Relaxed structures from a DFT study of the gas-phase abstraction InF3 + SiCl3 → InF2 + SiCl3F

They can include metastable forms and fragments. Learned potentials proposed many of the starting structures.

The products' complex (3 Cl, 3 F, 1 In and 1 Si atoms, doublet), relaxed in ωB97X-D3(BJ):
8
pbc="F F F"
In -1.186 -0.538 -2.171
F 0.582 -1.205 -2.693
F -1.162 1.278 -1.409
F -0.564 -0.936 0.353
Cl 1.783 0.794 0.047
Si 0.327 0.087 1.217
Cl -0.868 1.526 1.929
Cl 1.088 -1.005 2.727

The reactants' complex (3 Cl, 3 F, 1 In and 1 Si atoms, doublet), relaxed in ωB97X-D3(BJ):
8
pbc="F F F"
In 1.479 -0.46 -0.1
F 2.433 -1.771 0.954
F 1.035 1.251 0.704
F 1.55 -0.589 -2.029
Cl -2.156 1.473 1.64
Si -2.115 0.303 0.003
Cl -1.281 1.197 -1.599
Cl -0.945 -1.403 0.428
